Relaxed structures: Fm-3m NiSi2(110) on P6/mmm TaB2(10-11)

4 cells of NiSi2(110) on 6 of TaB2(10-11), with [1-11] along [2-1-1-3]; the film is strained by −0.7% and −3.1% in the plane and +1.8% along its normal. The learned potential PET-MAD placed the film on the substrate, for up to three pairs of terminations. DFT then relaxed up to 6 Å on each side of the interface, with the rest of the substrate held and the rest of the film rigid, and the same atoms of each slab alone.

The interface (72 B, 28 Ni, 56 Si and 36 Ta atoms), relaxed in r2SCAN+rVV10:
192
Lattice="-3.082 -8.5047 0 9.2459 0 0 0 0 38.4" pbc="T T F"
B 0.002 -6.666 6.968
B 3.084 -6.666 6.968
B 6.166 -6.666 6.968
B 1.543 -2.414 6.968
B 4.625 -2.414 6.968
B 7.707 -2.414 6.968
B -1.54 -6.013 7.243
B 1.542 -6.013 7.243
B 4.624 -6.013 7.243
B 0.001 -1.761 7.243
B 3.083 -1.761 7.243
B 6.165 -1.761 7.243
Ta -1.54 -8.447 7.374
Ta 1.542 -8.447 7.374
Ta 4.624 -8.447 7.374
Ta 0.001 -4.194 7.374
Ta 3.083 -4.194 7.374
Ta 6.165 -4.194 7.374
B -1.54 -4.918 9.009
B 1.542 -4.918 9.009
B 4.624 -4.918 9.009
B 0.001 -0.666 9.009
B 3.083 -0.666 9.009
B 6.165 -0.666 9.009
Ta 0.001 -6.734 9.365
Ta 3.083 -6.734 9.365
Ta 6.165 -6.734 9.365
Ta 1.542 -2.481 9.365
Ta 4.624 -2.481 9.365
Ta 7.706 -2.481 9.365
B 0 -4.327 9.688
B 3.082 -4.327 9.688
B 6.164 -4.327 9.688
B 1.541 -0.075 9.688
B 4.623 -0.075 9.688
B 7.705 -0.075 9.688
B -1.541 -7.432 11.08
B 1.541 -7.432 11.08
B 4.623 -7.432 11.08
B 0 -3.18 11.08
B 3.082 -3.18 11.08
B 6.164 -3.18 11.08
Ta -1.541 -5.023 11.422
Ta 1.541 -5.023 11.422
Ta 4.623 -5.023 11.422
Ta 0 -0.771 11.422
Ta 3.082 -0.771 11.422
Ta 6.164 -0.771 11.422
B 0 -6.873 11.771
B 3.082 -6.873 11.771
B 6.164 -6.873 11.771
B 1.541 -2.62 11.771
B 4.623 -2.62 11.771
B 7.705 -2.62 11.771
B 0 -5.756 13.156
B 3.082 -5.756 13.156
B 6.164 -5.756 13.156
B 1.541 -1.504 13.156
B 4.623 -1.504 13.156
B 7.705 -1.504 13.156
Ta -1.55 -7.596 13.489
Ta 1.533 -7.603 13.482
Ta 4.617 -7.59 13.483
Ta -0.008 -3.348 13.487
Ta 3.075 -3.349 13.483
Ta 6.152 -3.346 13.492
B -1.553 -5.18 13.846
B -0.002 -0.933 13.843
B 3.084 -0.935 13.848
B 6.168 -0.934 13.842
B 1.542 -5.19 13.85
B 4.624 -5.183 13.851
B -0.015 -8.308 15.227
B 3.071 -8.32 15.217
B 6.152 -8.306 15.21
B 1.536 -4.066 15.222
B 7.684 -4.057 15.229
B 4.62 -4.071 15.252
Ta -0.02 -5.897 15.544
Ta 1.54 -1.654 15.546
Ta 3.063 -5.916 15.562
Ta 6.144 -5.91 15.581
Ta 4.624 -1.672 15.575
Ta 7.7 -1.671 15.555
B 1.525 -7.761 15.93
B -1.552 -7.738 15.937
B 4.604 -7.746 15.933
B -0.011 -3.506 15.934
B 3.081 -3.504 15.931
B 6.159 -3.498 15.969
B 1.494 -6.602 17.292
B 0.029 -2.359 17.32
B 3.081 -2.36 17.31
B 4.576 -6.654 17.401
B -1.574 -6.585 17.354
B 6.169 -2.361 17.43
Ta 6.141 -8.446 17.535
Ta -0.002 -8.473 17.598
Ta 3.036 -8.472 17.604
Ta 1.543 -4.186 17.58
Ta 7.718 -4.171 17.604
Ta 4.583 -4.227 17.666
B 1.55 -1.817 17.972
B 7.786 -1.788 18.039
B -0.052 -6.136 18.077
B 3.011 -6.124 18.073
B 6.11 -6.11 18.148
B 4.6 -1.838 18.113
Si 0.323 -4.99 19.821
Si 1.879 -0.895 19.842
Si 2.023 -7.31 19.894
Ni 2.783 -5.08 19.872
Si 3.431 -2.869 19.921
Si 6.605 -7.253 19.958
Ni -0.283 -7.239 20.032
Si 5.137 -5.18 20.031
Si 7.997 -3.04 20.001
Ni 5.678 -2.991 20.082
Ni 8.791 -0.877 20.058
Si 6.509 -0.841 20.088
Si 3.466 -6.136 21.837
Si 1.961 -4.094 21.849
Si 0.406 -8.268 21.926
Si 4.994 -8.347 21.921
Si -1.12 -6.235 21.89
Ni 5.797 -6.207 21.924
Ni -0.351 -4.094 21.911
Si 6.569 -4.036 21.896
Si 0.37 -1.912 21.876
Ni 2.659 -1.903 21.902
Si 4.959 -1.936 21.921
Ni 2.695 -8.276 21.991
Si 6.558 -7.234 23.838
Si 5.014 -5.155 23.828
Si 0.402 -5.104 23.824
Ni 2.714 -5.112 23.837
Si 3.466 -2.96 23.812
Ni 5.793 -2.999 23.83
Si 8.108 -3.037 23.822
Si 1.92 -0.895 23.824
Si 6.567 -0.838 23.848
Si 1.912 -7.258 23.86
Ni -0.396 -7.248 23.877
Ni 8.867 -0.883 23.856
Si 0.392 -8.29 25.77
Ni 2.701 -8.316 25.77
Si 5.011 -8.34 25.77
Si -1.153 -6.214 25.77
Si 3.474 -6.164 25.77
Ni 5.783 -6.19 25.77
Ni -0.38 -4.064 25.77
Si 1.929 -4.088 25.77
Si 6.556 -4.038 25.77
Si 5.011 -1.962 25.77
Si 0.392 -1.912 25.77
Ni 2.701 -1.938 25.77
Ni -0.38 -7.252 27.679
Si 1.921 -7.265 27.675
Si 6.567 -7.239 27.675
Si 0.403 -5.113 27.675
Ni 2.702 -5.126 27.679
Si 5.003 -5.139 27.675
Si 3.485 -2.987 27.675
Ni 5.784 -3 27.679
Si 8.085 -3.012 27.675
Si 1.921 -0.886 27.675
Si 6.567 -0.861 27.675
Ni 8.866 -0.874 27.679
Ni 2.702 -8.314 29.502
Ni 5.784 -6.187 29.502
Ni -0.38 -4.061 29.502
Ni 2.702 -1.935 29.502
Si 0.399 -8.292 29.655
Si 5.007 -8.332 29.655
Si -1.157 -6.206 29.655
Si 3.481 -6.166 29.655
Si 1.925 -4.08 29.655
Si 6.562 -4.04 29.655
Si 5.007 -1.954 29.655
Si 0.399 -1.914 29.655
Ni -0.376 -7.247 31.473
Ni 2.706 -5.121 31.473
Ni 5.788 -2.994 31.473
Ni 8.87 -0.868 31.473
Si 1.975 -7.323 31.579
Si 6.518 -7.168 31.582
Si 5.057 -5.197 31.579
Si 0.354 -5.042 31.582
Si -1.107 -3.071 31.579
Si 3.436 -2.916 31.582
Si 1.975 -0.945 31.579
Si 6.518 -0.789 31.582

The strained slab of Fm-3m NiSi2(110) alone (28 Ni and 56 Si atoms), relaxed in r2SCAN+rVV10:
84
Lattice="-3.082 -8.5047 0 9.2459 0 0 0 0 25.6" pbc="T T F"
Si 1.974 -7.341 6.979
Si 6.501 -7.175 6.979
Si 5.057 -5.215 6.98
Si 0.338 -5.048 6.979
Si -1.108 -3.089 6.98
Si 3.419 -2.923 6.979
Si 1.975 -0.962 6.98
Si 6.502 -0.796 6.979
Ni -0.385 -7.258 7.062
Ni 2.697 -5.132 7.062
Ni 5.779 -3.005 7.062
Ni 8.861 -0.88 7.062
Si 5.009 -8.35 8.891
Si 0.385 -8.292 8.891
Si -1.155 -6.224 8.891
Si 3.467 -6.166 8.891
Si 1.927 -4.098 8.891
Si 6.549 -4.04 8.891
Si 5.009 -1.972 8.891
Si 0.385 -1.913 8.891
Ni 2.697 -8.321 9.042
Ni 5.779 -6.195 9.042
Ni -0.385 -4.069 9.042
Ni 2.697 -1.943 9.042
Ni -0.386 -7.259 10.879
Si 1.917 -7.281 10.885
Si 6.557 -7.238 10.885
Si 4.999 -5.154 10.885
Si 0.393 -5.112 10.885
Ni 2.696 -5.133 10.879
Si 3.475 -2.986 10.885
Ni 5.778 -3.007 10.879
Si 8.081 -3.028 10.885
Si 1.917 -0.902 10.885
Si 6.557 -0.859 10.885
Ni 8.86 -0.881 10.879
Si 0.386 -8.298 12.803
Ni 2.695 -8.324 12.802
Si 5.004 -8.348 12.803
Si -1.16 -6.222 12.803
Si 3.468 -6.172 12.803
Ni 5.777 -6.198 12.802
Ni -0.387 -4.072 12.802
Si 1.922 -4.096 12.803
Si 6.55 -4.046 12.803
Si 5.004 -1.97 12.803
Si 0.386 -1.92 12.803
Ni 2.695 -1.946 12.802
Ni -0.387 -7.26 14.711
Si 1.914 -7.273 14.707
Si 6.56 -7.247 14.708
Si 0.396 -5.121 14.708
Ni 2.695 -5.134 14.711
Si 4.996 -5.146 14.707
Si 3.478 -2.995 14.708
Ni 5.777 -3.008 14.711
Si 8.078 -3.02 14.707
Si 1.914 -0.894 14.707
Si 6.56 -0.869 14.708
Ni 8.859 -0.881 14.711
Ni 2.696 -8.322 16.535
Ni 5.778 -6.195 16.535
Ni -0.386 -4.069 16.535
Ni 2.696 -1.943 16.535
Si 0.392 -8.3 16.687
Si 5 -8.34 16.687
Si -1.164 -6.214 16.687
Si 3.474 -6.174 16.687
Si 1.918 -4.088 16.687
Si 6.556 -4.048 16.687
Si 5 -1.962 16.687
Si 0.392 -1.921 16.687
Ni -0.383 -7.255 18.506
Ni 2.699 -5.128 18.506
Ni 5.781 -3.002 18.506
Ni 8.863 -0.876 18.506
Si 1.968 -7.331 18.612
Si 6.511 -7.176 18.614
Si 5.05 -5.205 18.612
Si 0.347 -5.05 18.614
Si -1.114 -3.079 18.612
Si 3.429 -2.924 18.614
Si 1.968 -0.953 18.612
Si 6.511 -0.797 18.614
